Relaxed point defects in MgGeO3 (R-3)

Each is one defect in a periodic cell, named by the atoms that it adds and removes. Nearby atoms may have rearranged, and its site needn't be the most stable one. Unless it was free, the lattice is the bulk crystal's, which may come from another functional.

O in place of one Ge atom (Ge15Mg16O49, charge -6), loosely relaxed in r2SCAN:
80
Lattice="-4.9427 -8.561 0 -9.8854 0 0 -4.9427 -2.8537 -9.1665" pbc="T T T"
Mg -9.841 -8.647 -8.901
Mg -14.833 -8.56 -8.848
Mg -12.455 -4.254 -8.745
Mg -7.147 -4.223 -8.427
O -6.575 -6.09 -8.326
O -11.615 -10.966 -8.189
O -13.908 -7.091 -8.09
O -13.935 -10.041 -7.99
O -8.788 -10.009 -8.049
O -11.614 -8.529 -7.982
O -9.093 -6.978 -7.963
O -11.363 -5.757 -7.971
O -11.492 -2.738 -7.958
O -16.549 -8.7 -7.936
O -14.134 -4.572 -7.914
O -9.181 -4.342 -7.933
Ge -7.361 -7.177 -7.163
Ge -12.423 -7.113 -7.12
Ge -9.857 -2.79 -7.066
Ge -12.155 -10.036 -6.768
Ge -17.456 -10.103 -6.733
Ge -9.879 -5.706 -6.717
O -6.464 -4.29 -6.622
Ge -14.902 -5.29 -6.43
O -12.999 -8.476 -5.865
O -15.795 -6.989 -5.902
O -15.681 -10.158 -5.825
O -8.062 -8.488 -5.836
O -10.857 -7.011 -5.817
O -8.303 -5.959 -5.793
O -13.133 -5.878 -5.818
O -10.516 -4.199 -5.794
O -8.404 -2.681 -5.812
O -10.794 -10.072 -5.628
O -13.181 -2.773 -5.634
Mg -14.814 -8.528 -5.073
Mg -9.874 -8.536 -4.996
Mg -7.369 -4.293 -4.974
Mg -12.297 -4.269 -4.851
O -5.269 -4.748 -4.687
Mg -4.891 -2.795 -4.473
Mg -7.435 -7.166 -4.351
Mg -12.33 -7.126 -4.343
Mg -9.859 -2.778 -4.301
O -14.141 -7.141 -3.451
O -6.414 -8.625 -3.398
O -9.239 -7.195 -3.425
O -11.495 -5.536 -3.395
O -8.939 -4.323 -3.387
O -6.768 -2.912 -3.374
O -9.026 -1.173 -3.39
O -4.082 -1.218 -3.384
O -11.394 -8.61 -3.349
O -11.549 -2.867 -3.259
O -6.821 -5.665 -3.222
O -3.755 -4.18 -3.197
Ge -4.988 -5.53 -2.83
Ge -9.886 -5.693 -2.522
Ge -7.406 -1.403 -2.477
Ge -2.434 -1.383 -2.416
Ge -9.874 -8.551 -2.164
Ge -14.818 -8.472 -2.127
Ge -7.443 -4.257 -2.125
Ge -12.307 -4.21 -1.972
O -13.164 -8.703 -1.253
O -8.249 -8.639 -1.314
O -10.556 -7.052 -1.271
O -5.571 -6.961 -1.328
O -10.638 -4.462 -1.262
O -5.752 -4.383 -1.345
O -13.244 -5.568 -1.19
O -8.426 -5.589 -1.247
O -8.094 -2.742 -1.244
O -3.122 -2.665 -1.202
O -10.803 -1.255 -1.217
O -5.897 -1.317 -1.25
Mg -7.418 -7.069 -0.397
Mg -12.342 -7.097 -0.29
Mg -4.897 -2.817 -0.314
Mg -9.854 -2.902 -0.177

O in place of one Ge atom (Ge15Mg16O49, charge +3, atomic moments summing to 2.5 μB), loosely relaxed in r2SCAN:
80
Lattice="-4.9427 -8.561 0 -9.8854 0 0 -4.9427 -2.8537 -9.1665" pbc="T T T"
Mg -9.982 -8.462 -8.917
Mg -7.415 -4.357 -8.889
Mg -12.304 -4.275 -8.873
Mg -14.843 -8.568 -8.848
O -9.277 -10.182 -7.95
O -13.802 -10.121 -7.974
O -16.728 -8.697 -7.973
O -13.982 -6.962 -7.95
O -9.068 -6.964 -7.964
O -11.371 -5.803 -7.96
O -14.061 -4.627 -7.992
O -9.206 -4.365 -7.974
O -6.395 -2.63 -8.007
O -11.702 -8.649 -7.886
O -6.445 -5.813 -7.917
O -11.58 -2.656 -7.891
O -5.084 -2.673 -7.598
Ge -7.456 -7.139 -7.066
Ge -9.853 -2.896 -7.067
Ge -12.339 -7.082 -7.029
Ge -14.851 -5.779 -6.683
Ge -9.884 -5.713 -6.717
Ge -17.151 -9.965 -6.615
Ge -12.45 -9.879 -6.639
O -8.113 -8.535 -5.855
O -8.328 -2.766 -5.868
O -15.547 -10.146 -5.802
O -13.075 -8.419 -5.78
O -15.833 -7.098 -5.823
O -10.873 -7.003 -5.794
O -13.214 -5.887 -5.8
O -8.267 -5.926 -5.808
O -10.512 -4.192 -5.819
O -10.881 -10.044 -5.575
O -5.617 -4.356 -5.613
O -13.163 -2.685 -5.608
Mg -9.85 -8.456 -4.871
Mg -12.294 -4.369 -4.892
Mg -7.509 -4.297 -4.896
Mg -14.828 -8.531 -4.849
Mg -12.374 -7.136 -4.222
Mg -7.394 -7.125 -4.233
Mg -9.884 -2.827 -4.227
Mg -4.942 -2.849 -4.238
O -11.382 -8.659 -3.374
O -6.439 -8.66 -3.364
O -9.2 -7.206 -3.354
O -11.526 -5.538 -3.352
O -6.568 -5.506 -3.402
O -8.922 -4.361 -3.373
O -3.967 -4.383 -3.366
O -11.708 -2.92 -3.398
O -6.758 -2.913 -3.376
O -9.045 -1.228 -3.352
O -4.1 -1.238 -3.359
O -14.173 -7.208 -3.35
Ge -9.88 -5.698 -2.485
Ge -4.945 -5.702 -2.489
Ge -7.418 -1.418 -2.473
Ge -2.466 -1.42 -2.479
Ge -14.833 -8.551 -2.1
Ge -9.854 -8.566 -2.108
Ge -12.38 -4.295 -2.112
Ge -7.417 -4.244 -2.132
O -5.79 -4.442 -1.252
O -8.23 -8.751 -1.207
O -13.205 -8.717 -1.191
O -10.504 -7.059 -1.226
O -5.638 -7.04 -1.233
O -13.357 -5.611 -1.209
O -8.396 -5.561 -1.24
O -10.745 -4.478 -1.229
O -8.065 -2.756 -1.237
O -3.128 -2.78 -1.244
O -10.853 -1.33 -1.218
O -5.918 -1.3 -1.225
Mg -12.299 -7.113 -0.451
Mg -7.461 -7.085 -0.439
Mg -9.878 -2.889 -0.421
Mg -4.943 -2.837 -0.382

O in place of one Ge atom (Ge15Mg16O49, charge +1, atomic moments summing to 2.6 μB), loosely relaxed in r2SCAN:
80
Lattice="-4.9427 -8.561 0 -9.8854 0 0 -4.9427 -2.8537 -9.1665" pbc="T T T"
Mg -9.95 -8.469 -8.893
Mg -7.396 -4.306 -8.855
Mg -14.86 -8.582 -8.825
Mg -12.327 -4.279 -8.847
O -13.805 -10.119 -7.981
O -9.147 -10.111 -7.998
O -16.743 -8.706 -7.964
O -9.059 -6.949 -7.955
O -11.374 -5.804 -7.95
O -14.073 -4.619 -7.983
O -9.208 -4.352 -7.959
O -6.464 -2.553 -8.013
O -11.695 -8.625 -7.921
O -13.992 -6.984 -7.943
O -6.451 -5.809 -7.927
O -11.566 -2.662 -7.924
O -5.077 -2.594 -7.553
Ge -7.435 -7.148 -7.061
Ge -9.872 -2.861 -7.066
Ge -12.355 -7.109 -7.04
Ge -12.375 -9.932 -6.667
Ge -14.845 -5.723 -6.668
Ge -9.884 -5.709 -6.705
Ge -17.274 -10.024 -6.619
O -15.606 -10.151 -5.822
O -13.04 -8.46 -5.791
O -8.103 -8.504 -5.823
O -15.823 -7.083 -5.823
O -10.862 -7.02 -5.799
O -13.194 -5.903 -5.793
O -8.258 -5.907 -5.806
O -10.53 -4.193 -5.818
O -8.357 -2.762 -5.848
O -10.848 -10.096 -5.623
O -5.606 -4.359 -5.616
O -13.214 -2.702 -5.637
Mg -14.825 -8.55 -4.895
Mg -9.865 -8.512 -4.889
Mg -12.332 -4.318 -4.911
Mg -7.467 -4.282 -4.913
Mg -4.927 -2.858 -4.345
Mg -12.362 -7.131 -4.237
Mg -7.409 -7.137 -4.246
Mg -9.885 -2.837 -4.245
O -6.442 -8.667 -3.366
O -11.386 -8.648 -3.356
O -14.168 -7.21 -3.364
O -9.208 -7.206 -3.352
O -11.521 -5.535 -3.355
O -6.578 -5.526 -3.377
O -8.921 -4.369 -3.374
O -3.96 -4.378 -3.357
O -6.746 -2.924 -3.372
O -9.044 -1.238 -3.362
O -11.675 -2.931 -3.348
O -4.111 -1.243 -3.347
Ge -9.883 -5.7 -2.476
Ge -4.939 -5.7 -2.489
Ge -7.411 -1.424 -2.474
Ge -2.47 -1.431 -2.474
Ge -14.834 -8.556 -2.116
Ge -9.869 -8.565 -2.111
Ge -12.368 -4.282 -2.115
Ge -7.413 -4.253 -2.136
O -13.206 -8.738 -1.211
O -8.233 -8.74 -1.212
O -10.525 -7.059 -1.217
O -5.628 -7.038 -1.247
O -13.346 -5.611 -1.216
O -8.394 -5.571 -1.239
O -10.742 -4.482 -1.214
O -5.784 -4.442 -1.241
O -8.073 -2.766 -1.236
O -3.126 -2.774 -1.219
O -10.853 -1.321 -1.211
O -5.919 -1.309 -1.216
Mg -12.336 -7.14 -0.403
Mg -7.44 -7.078 -0.412
Mg -9.89 -2.888 -0.385
Mg -4.938 -2.831 -0.362

O in place of one Ge atom (Ge15Mg16O49, charge -1, atomic moments summing to 0.9 μB), loosely relaxed in r2SCAN:
80
Lattice="-4.9427 -8.561 0 -9.8854 0 0 -4.9427 -2.8537 -9.1665" pbc="T T T"
Mg -9.947 -8.494 -8.87
Mg -14.853 -8.597 -8.789
Mg -12.342 -4.275 -8.833
Mg -7.377 -4.295 -8.835
O -13.764 -10.125 -7.962
O -9.085 -10.109 -8.013
O -16.744 -8.717 -7.956
O -6.472 -5.837 -7.959
O -14.093 -4.608 -8.034
O -9.199 -4.356 -7.954
O -6.427 -2.559 -8.024
O -11.702 -8.607 -7.932
O -14.019 -6.995 -7.938
O -9.066 -6.958 -7.949
O -11.38 -5.8 -7.95
O -11.527 -2.666 -7.943
O -5.017 -2.675 -7.619
Ge -7.427 -7.16 -7.051
Ge -9.853 -2.846 -7.06
Ge -12.392 -7.11 -7.046
Ge -9.892 -5.71 -6.7
Ge -14.879 -5.631 -6.652
Ge -17.31 -10.061 -6.6
Ge -12.284 -9.932 -6.594
O -15.594 -10.142 -5.834
O -8.101 -8.498 -5.812
O -13.069 -8.439 -5.801
O -15.829 -7.085 -5.834
O -10.876 -7.005 -5.793
O -13.2 -5.884 -5.806
O -8.274 -5.911 -5.799
O -10.527 -4.192 -5.813
O -8.359 -2.762 -5.833
O -5.679 -4.328 -5.695
O -13.178 -2.734 -5.67
O -10.84 -10.013 -5.611
Mg -14.835 -8.542 -4.922
Mg -9.894 -8.525 -4.896
Mg -12.346 -4.289 -4.925
Mg -7.425 -4.296 -4.928
Mg -4.951 -2.85 -4.555
Mg -12.371 -7.128 -4.255
Mg -7.412 -7.139 -4.258
Mg -9.876 -2.838 -4.258
O -6.443 -8.67 -3.366
O -14.177 -7.207 -3.365
O -11.522 -5.537 -3.353
O -8.925 -4.373 -3.369
O -3.969 -4.366 -3.363
O -6.74 -2.933 -3.365
O -9.041 -1.235 -3.363
O -11.4 -8.6 -3.291
O -9.211 -7.204 -3.345
O -6.609 -5.552 -3.329
O -11.648 -2.939 -3.315
O -4.118 -1.246 -3.341
Ge -9.885 -5.701 -2.459
Ge -4.949 -5.688 -2.495
Ge -7.398 -1.429 -2.481
Ge -2.48 -1.438 -2.476
Ge -14.833 -8.559 -2.112
Ge -9.874 -8.567 -2.104
Ge -12.373 -4.28 -2.122
Ge -7.41 -4.262 -2.136
O -13.205 -8.741 -1.21
O -8.23 -8.734 -1.205
O -10.519 -7.058 -1.193
O -5.622 -7.043 -1.24
O -13.344 -5.614 -1.222
O -8.399 -5.571 -1.22
O -10.749 -4.494 -1.205
O -5.78 -4.445 -1.225
O -8.077 -2.772 -1.242
O -3.134 -2.775 -1.215
O -10.855 -1.329 -1.215
O -5.915 -1.32 -1.204
Mg -12.344 -7.145 -0.373
Mg -7.43 -7.073 -0.373
Mg -9.887 -2.906 -0.359
Mg -4.937 -2.837 -0.346

O in place of one Ge atom (Ge15Mg16O49, charge -3, atomic moments summing to 0.9 μB), loosely relaxed in r2SCAN:
80
Lattice="-4.9427 -8.561 0 -9.8854 0 0 -4.9427 -2.8537 -9.1665" pbc="T T T"
Mg -7.433 -4.335 -8.858
Mg -14.807 -8.582 -8.81
Mg -9.868 -8.58 -8.775
Mg -12.369 -4.256 -8.786
O -8.73 -9.887 -8.019
O -11.366 -5.822 -7.952
O -6.459 -5.791 -7.95
O -14.043 -4.613 -7.986
O -5.377 -2.827 -8.023
O -11.486 -2.687 -7.958
O -6.812 -2.658 -7.999
O -13.846 -10.081 -7.929
O -16.533 -8.592 -7.937
O -11.681 -8.644 -7.927
O -13.986 -7.062 -7.939
O -9.026 -6.934 -7.947
O -9.223 -4.351 -7.943
Ge -7.358 -7.158 -7.056
Ge -12.395 -7.132 -7.056
Ge -9.889 -2.82 -7.044
Ge -17.417 -10.059 -6.684
Ge -9.876 -5.714 -6.7
Ge -14.83 -5.558 -6.667
Ge -12.297 -9.974 -6.598
O -15.654 -10.157 -5.816
O -13.053 -8.46 -5.784
O -8.057 -8.452 -5.788
O -15.79 -7.022 -5.807
O -10.856 -7.029 -5.802
O -13.171 -5.908 -5.779
O -8.26 -5.887 -5.794
O -10.535 -4.214 -5.8
O -8.408 -2.755 -5.782
O -10.843 -10.035 -5.627
O -5.674 -4.346 -5.624
O -13.169 -2.719 -5.625
Mg -14.855 -8.548 -4.959
Mg -9.87 -8.549 -4.938
Mg -12.353 -4.287 -4.94
Mg -7.429 -4.283 -4.924
Mg -4.945 -2.852 -4.586
Mg -12.372 -7.138 -4.266
Mg -7.401 -7.125 -4.279
Mg -9.893 -2.833 -4.27
O -6.442 -8.655 -3.36
O -9.215 -7.2 -3.362
O -11.516 -5.535 -3.368
O -8.922 -4.372 -3.367
O -3.97 -4.364 -3.359
O -6.737 -2.934 -3.357
O -9.05 -1.241 -3.356
O -4.124 -1.243 -3.36
O -11.403 -8.614 -3.304
O -14.172 -7.211 -3.348
O -6.607 -5.56 -3.302
O -11.653 -2.938 -3.316
Ge -9.887 -5.7 -2.466
Ge -4.937 -5.691 -2.469
Ge -7.408 -1.433 -2.468
Ge -2.485 -1.427 -2.493
Ge -14.829 -8.561 -2.085
Ge -9.89 -8.566 -2.122
Ge -12.365 -4.273 -2.127
Ge -7.403 -4.269 -2.124
O -13.185 -8.74 -1.218
O -8.254 -8.729 -1.234
O -10.534 -7.052 -1.215
O -5.619 -7.048 -1.218
O -13.318 -5.6 -1.242
O -8.392 -5.595 -1.227
O -10.723 -4.458 -1.229
O -5.777 -4.462 -1.206
O -8.076 -2.785 -1.24
O -3.156 -2.77 -1.226
O -10.873 -1.345 -1.233
O -5.913 -1.33 -1.21
Mg -12.339 -7.099 -0.29
Mg -7.444 -7.105 -0.329
Mg -9.853 -2.882 -0.27
Mg -4.957 -2.862 -0.325

O in place of one Ge atom (Ge15Mg16O49, charge -5, atomic moments summing to 0.9 μB), loosely relaxed in r2SCAN:
80
Lattice="-4.9427 -8.561 0 -9.8854 0 0 -4.9427 -2.8537 -9.1665" pbc="T T T"
Mg -14.834 -8.534 -8.829
Mg -12.424 -4.243 -8.758
Mg -9.867 -8.658 -8.749
Mg -7.268 -4.179 -8.687
O -6.668 -6.145 -8.455
O -11.608 -11.009 -8.109
O -13.914 -10.029 -7.984
O -8.765 -10.006 -8.016
O -11.673 -8.534 -7.973
O -13.981 -7.018 -7.997
O -14.138 -4.519 -7.986
O -11.479 -2.716 -7.957
O -16.55 -8.679 -7.92
O -9.111 -6.976 -7.915
O -11.387 -5.764 -7.942
O -9.209 -4.349 -7.944
Ge -7.37 -7.157 -7.122
Ge -12.425 -7.112 -7.081
Ge -9.851 -2.788 -7.071
O -6.618 -4.715 -6.937
Ge -17.415 -10.065 -6.71
Ge -12.166 -10.013 -6.733
Ge -9.895 -5.701 -6.69
Ge -14.817 -5.349 -6.551
O -15.783 -6.963 -5.891
O -15.621 -10.151 -5.82
O -13.022 -8.467 -5.837
O -8.028 -8.459 -5.803
O -10.884 -7 -5.791
O -13.143 -5.875 -5.798
O -10.518 -4.188 -5.79
O -8.356 -2.727 -5.829
O -8.346 -5.974 -5.726
O -10.787 -9.996 -5.623
O -13.122 -2.691 -5.585
O -5.36 -4.356 -5.157
Mg -7.322 -4.301 -5.086
Mg -14.828 -8.517 -5.048
Mg -9.845 -8.479 -4.969
Mg -12.331 -4.264 -4.896
Mg -4.866 -2.694 -4.464
Mg -12.349 -7.132 -4.302
Mg -7.387 -7.117 -4.306
Mg -9.84 -2.811 -4.307
O -6.416 -8.629 -3.379
O -14.144 -7.172 -3.381
O -9.198 -7.186 -3.372
O -11.492 -5.526 -3.384
O -8.881 -4.35 -3.402
O -9.023 -1.207 -3.374
O -4.084 -1.177 -3.371
O -11.386 -8.591 -3.308
O -6.6 -5.575 -3.284
O -3.879 -4.329 -3.284
O -11.588 -2.901 -3.299
O -6.716 -2.89 -3.348
Ge -9.858 -5.678 -2.505
Ge -4.909 -5.65 -2.47
Ge -7.39 -1.407 -2.464
Ge -2.453 -1.4 -2.461
Ge -7.385 -4.249 -2.157
Ge -14.809 -8.526 -2.122
Ge -9.872 -8.537 -2.12
Ge -12.326 -4.233 -2.08
O -8.233 -8.683 -1.255
O -5.575 -7.012 -1.251
O -8.375 -5.577 -1.257
O -10.66 -4.458 -1.282
O -3.184 -2.711 -1.293
O -13.171 -8.718 -1.234
O -10.537 -7.03 -1.238
O -13.281 -5.584 -1.205
O -5.758 -4.417 -1.229
O -8.075 -2.762 -1.245
O -10.833 -1.297 -1.233
O -5.893 -1.309 -1.216
Mg -12.335 -7.109 -0.269
Mg -7.433 -7.074 -0.329
Mg -4.914 -2.833 -0.292
Mg -9.854 -2.88 -0.242

Mg in place of one O atom (Ge16Mg17O47, charge +2), loosely relaxed in r2SCAN:
80
Lattice="-4.9427 -8.561 0 -9.8854 0 0 -4.9427 -2.8537 -9.1665" pbc="T T T"
Mg -9.916 -8.538 -8.884
Mg -12.354 -4.325 -8.881
Mg -14.873 -8.591 -8.815
Mg -7.446 -4.349 -8.696
O -9.026 -10.172 -8.156
O -11.467 -2.724 -8.074
O -16.724 -8.716 -7.962
O -11.686 -8.668 -7.953
O -11.387 -5.826 -7.969
O -6.65 -2.707 -7.966
O -13.869 -10.082 -7.933
O -13.998 -6.988 -7.943
O -9.055 -6.979 -7.937
O -6.43 -5.857 -7.922
O -14.144 -4.376 -7.939
O -9.249 -4.373 -7.94
Ge -5.035 -2.884 -7.167
Ge -12.344 -7.15 -7.079
Ge -9.886 -2.849 -7.052
Ge -17.451 -10.198 -6.963
Ge -7.433 -7.196 -7.03
Ge -12.364 -9.997 -6.711
Ge -14.826 -5.748 -6.7
Ge -9.884 -5.709 -6.71
O -15.614 -10.154 -5.782
O -10.649 -10.209 -5.848
O -12.952 -8.497 -5.801
O -8.108 -8.474 -5.753
O -15.811 -7.061 -5.794
O -10.873 -7.003 -5.811
O -13.204 -5.924 -5.814
O -8.247 -5.883 -5.818
O -10.568 -4.188 -5.818
O -5.516 -4.176 -5.806
O -8.361 -2.777 -5.819
Mg -14.728 -8.532 -4.973
Mg -9.948 -8.521 -4.97
Mg -7.401 -4.297 -4.951
Mg -12.312 -4.428 -4.911
Mg -17.217 -9.918 -4.639
Mg -9.806 -2.893 -4.252
Mg -12.35 -7.159 -4.247
Mg -7.435 -7.057 -4.232
Mg -5.068 -2.884 -4.174
O -11.369 -8.702 -3.403
O -14.178 -7.224 -3.391
O -9.233 -7.248 -3.363
O -11.527 -5.54 -3.368
O -6.569 -5.495 -3.402
O -8.918 -4.426 -3.373
O -3.953 -4.365 -3.402
O -11.706 -2.869 -3.401
O -6.831 -2.942 -3.392
O -4.019 -1.321 -3.412
O -9.083 -1.242 -3.374
O -6.515 -8.691 -3.337
Ge -9.885 -5.726 -2.468
Ge -4.96 -5.713 -2.506
Ge -7.441 -1.443 -2.491
Ge -2.483 -1.442 -2.228
Ge -14.828 -8.559 -2.132
Ge -9.919 -8.562 -2.136
Ge -12.37 -4.315 -2.131
Ge -7.436 -4.293 -2.12
O -13.19 -8.76 -1.265
O -5.653 -7.065 -1.286
O -13.361 -5.618 -1.269
O -5.785 -4.458 -1.26
O -5.907 -1.368 -1.291
O -8.317 -8.768 -1.174
O -10.564 -7.063 -1.248
O -8.401 -5.62 -1.23
O -10.744 -4.467 -1.246
O -8.098 -2.787 -1.237
O -3.126 -2.828 -1.175
O -10.85 -1.316 -1.163
Mg -12.376 -7.14 -0.469
Mg -7.441 -7.141 -0.346
Mg -9.886 -2.896 -0.335
Mg -4.967 -2.87 -0.333

Mg in place of one O atom (Ge16Mg17O47, charge +4), loosely relaxed in r2SCAN:
80
Lattice="-4.9427 -8.561 0 -9.8854 0 0 -4.9427 -2.8537 -9.1665" pbc="T T T"
Mg -14.771 -8.543 -8.893
Mg -12.356 -4.314 -8.871
Mg -9.907 -8.565 -8.848
Mg -7.484 -4.308 -8.751
O -16.638 -8.466 -8.132
O -11.394 -5.821 -7.953
O -11.508 -2.663 -8.03
O -6.689 -2.687 -7.983
O -8.92 -10.183 -7.928
O -13.908 -10.077 -7.919
O -11.699 -8.672 -7.941
O -9.053 -6.973 -7.929
O -13.998 -6.948 -7.942
O -6.406 -5.718 -7.913
O -9.26 -4.39 -7.937
O -14.107 -4.326 -7.884
Ge -5.118 -2.9 -7.178
Ge -17.187 -9.81 -7.129
Ge -12.353 -7.15 -7.074
Ge -7.412 -7.014 -7.088
Ge -9.879 -2.889 -7.071
Ge -12.397 -9.979 -6.706
Ge -14.792 -5.725 -6.683
Ge -9.921 -5.721 -6.704
O -15.808 -10.131 -5.874
O -8.099 -8.659 -5.872
O -10.657 -10.242 -5.842
O -12.991 -8.499 -5.798
O -15.847 -7.053 -5.825
O -10.882 -7.019 -5.803
O -13.202 -5.94 -5.788
O -8.269 -5.913 -5.801
O -10.593 -4.175 -5.817
O -5.482 -4.155 -5.776
O -8.424 -2.752 -5.808
Mg -9.962 -8.554 -4.983
Mg -14.759 -8.513 -4.951
Mg -7.414 -4.288 -4.947
Mg -12.258 -4.547 -4.813
Mg -17.237 -9.908 -4.58
Mg -12.364 -7.217 -4.235
Mg -7.42 -7.031 -4.195
Mg -9.8 -2.94 -4.191
Mg -5.097 -2.938 -4.08
O -11.717 -2.884 -3.45
O -11.377 -8.733 -3.396
O -9.226 -7.298 -3.391
O -14.189 -7.235 -3.374
O -6.543 -5.488 -3.397
O -8.903 -4.477 -3.396
O -3.927 -4.393 -3.373
O -6.87 -2.955 -3.392
O -4.024 -1.364 -3.422
O -9.109 -1.249 -3.389
O -6.529 -8.681 -3.341
O -11.531 -5.611 -3.325
Ge -9.866 -5.761 -2.492
Ge -4.956 -5.725 -2.478
Ge -7.462 -1.462 -2.487
Ge -2.485 -1.472 -2.226
Ge -14.842 -8.571 -2.134
Ge -9.919 -8.591 -2.145
Ge -12.361 -4.348 -2.092
Ge -7.432 -4.304 -2.113
O -13.216 -8.792 -1.255
O -10.521 -7.08 -1.25
O -10.708 -4.451 -1.286
O -5.919 -1.373 -1.276
O -8.318 -8.793 -1.184
O -5.622 -7.086 -1.237
O -13.366 -5.637 -1.228
O -8.385 -5.645 -1.245
O -5.784 -4.475 -1.247
O -8.102 -2.8 -1.235
O -3.118 -2.85 -1.168
O -10.856 -1.322 -1.173
Mg -12.35 -7.184 -0.631
Mg -7.434 -7.152 -0.367
Mg -9.886 -2.877 -0.344
Mg -4.982 -2.887 -0.341

Mg in place of one O atom (Ge16Mg17O47, charge +3, atomic moments summing to 0.6 μB), loosely relaxed in r2SCAN:
80
Lattice="-4.9427 -8.561 0 -9.8854 0 0 -4.9427 -2.8537 -9.1665" pbc="T T T"
Mg -14.823 -8.569 -8.857
Mg -9.911 -8.549 -8.868
Mg -12.355 -4.318 -8.873
Mg -7.46 -4.33 -8.722
O -8.973 -10.169 -8.038
O -16.68 -8.604 -8.047
O -11.39 -5.825 -7.958
O -11.487 -2.696 -8.045
O -6.664 -2.696 -7.971
O -13.886 -10.083 -7.928
O -11.691 -8.67 -7.947
O -13.999 -6.968 -7.944
O -9.054 -6.976 -7.935
O -6.42 -5.796 -7.921
O -14.125 -4.351 -7.913
O -9.251 -4.382 -7.939
Ge -5.07 -2.894 -7.169
Ge -12.352 -7.151 -7.076
Ge -7.421 -7.112 -7.059
Ge -9.878 -2.873 -7.064
Ge -17.303 -9.984 -7.024
Ge -12.38 -9.986 -6.709
Ge -14.811 -5.737 -6.693
Ge -9.901 -5.715 -6.709
O -10.648 -10.226 -5.845
O -15.711 -10.131 -5.834
O -8.095 -8.563 -5.829
O -12.972 -8.5 -5.797
O -15.828 -7.057 -5.809
O -10.878 -7.012 -5.81
O -13.204 -5.932 -5.802
O -8.258 -5.907 -5.809
O -10.575 -4.181 -5.816
O -5.51 -4.17 -5.795
O -8.394 -2.762 -5.813
Mg -14.748 -8.523 -4.962
Mg -9.954 -8.537 -4.978
Mg -12.291 -4.479 -4.869
Mg -7.412 -4.296 -4.948
Mg -17.246 -9.944 -4.607
Mg -12.358 -7.185 -4.241
Mg -7.423 -7.053 -4.215
Mg -9.807 -2.913 -4.225
Mg -5.08 -2.911 -4.137
O -11.373 -8.716 -3.402
O -9.229 -7.273 -3.381
O -14.187 -7.231 -3.385
O -11.529 -5.568 -3.354
O -6.56 -5.495 -3.397
O -8.912 -4.447 -3.384
O -3.943 -4.378 -3.388
O -11.706 -2.88 -3.411
O -6.847 -2.949 -3.39
O -4.025 -1.34 -3.412
O -9.095 -1.245 -3.381
O -6.525 -8.696 -3.346
Ge -9.877 -5.741 -2.483
Ge -4.959 -5.718 -2.493
Ge -7.449 -1.451 -2.488
Ge -2.483 -1.454 -2.223
Ge -14.834 -8.564 -2.133
Ge -9.919 -8.578 -2.141
Ge -12.365 -4.327 -2.114
Ge -7.436 -4.299 -2.116
O -13.201 -8.77 -1.26
O -10.545 -7.072 -1.255
O -5.636 -7.076 -1.26
O -13.364 -5.626 -1.252
O -10.728 -4.464 -1.261
O -5.786 -4.467 -1.252
O -5.914 -1.368 -1.281
O -8.317 -8.777 -1.177
O -8.396 -5.633 -1.236
O -8.099 -2.791 -1.235
O -3.123 -2.836 -1.168
O -10.851 -1.316 -1.165
Mg -12.362 -7.154 -0.539
Mg -7.437 -7.146 -0.354
Mg -9.887 -2.888 -0.341
Mg -4.976 -2.876 -0.338

Mg in place of one O atom (Ge16Mg17O47, charge +1, atomic moments summing to 0.8 μB), loosely relaxed in r2SCAN:
80
Lattice="-4.9427 -8.561 0 -9.8854 0 0 -4.9427 -2.8537 -9.1665" pbc="T T T"
Mg -9.91 -8.54 -8.88
Mg -12.377 -4.331 -8.869
Mg -14.868 -8.61 -8.805
Mg -7.416 -4.328 -8.671
O -8.978 -10.141 -8.225
O -11.442 -2.735 -8.09
O -16.708 -8.695 -7.971
O -11.676 -8.663 -7.952
O -11.394 -5.826 -7.972
O -14.185 -4.473 -7.994
O -13.842 -10.094 -7.936
O -14.007 -7.03 -7.941
O -9.067 -6.977 -7.94
O -6.456 -5.887 -7.935
O -9.242 -4.37 -7.942
O -6.587 -2.699 -7.932
Ge -12.355 -7.157 -7.082
Ge -4.944 -2.92 -7.09
Ge -17.461 -10.211 -7.002
Ge -7.447 -7.204 -7.022
Ge -9.873 -2.839 -7.037
Ge -12.333 -10.01 -6.689
Ge -14.851 -5.766 -6.707
Ge -9.89 -5.704 -6.713
O -10.72 -10.163 -5.761
O -12.953 -8.492 -5.802
O -15.819 -7.085 -5.794
O -10.884 -6.991 -5.809
O -13.214 -5.926 -5.822
O -8.264 -5.862 -5.82
O -5.613 -4.286 -5.773
O -10.58 -4.188 -5.824
O -8.343 -2.802 -5.822
O -15.506 -10.16 -5.732
O -8.14 -8.391 -5.708
Mg -14.714 -8.524 -4.968
Mg -9.962 -8.505 -4.96
Mg -12.334 -4.416 -4.937
Mg -7.421 -4.31 -4.937
Mg -17.195 -9.888 -4.702
Mg -12.353 -7.15 -4.259
Mg -9.802 -2.879 -4.262
Mg -7.446 -7.057 -4.243
Mg -5.085 -2.886 -4.237
O -11.377 -8.678 -3.38
O -14.173 -7.222 -3.389
O -9.239 -7.235 -3.352
O -11.53 -5.53 -3.382
O -6.587 -5.51 -3.377
O -8.923 -4.417 -3.368
O -3.967 -4.356 -3.42
O -11.718 -2.861 -3.426
O -6.822 -2.948 -3.378
O -4.018 -1.313 -3.426
O -9.07 -1.242 -3.362
O -6.509 -8.689 -3.346
Ge -9.892 -5.716 -2.465
Ge -4.961 -5.709 -2.51
Ge -7.431 -1.443 -2.484
Ge -2.49 -1.435 -2.251
Ge -12.374 -4.3 -2.155
Ge -14.825 -8.561 -2.127
Ge -9.918 -8.556 -2.13
Ge -7.436 -4.296 -2.11
O -13.186 -8.764 -1.259
O -5.65 -7.065 -1.29
O -13.358 -5.604 -1.29
O -10.75 -4.46 -1.261
O -5.78 -4.457 -1.256
O -5.899 -1.371 -1.29
O -8.309 -8.758 -1.18
O -10.567 -7.055 -1.243
O -8.403 -5.622 -1.222
O -8.096 -2.792 -1.234
O -3.129 -2.821 -1.192
O -10.856 -1.321 -1.179
Mg -12.385 -7.125 -0.475
Mg -7.423 -7.143 -0.318
Mg -9.892 -2.906 -0.328
Mg -4.959 -2.864 -0.326
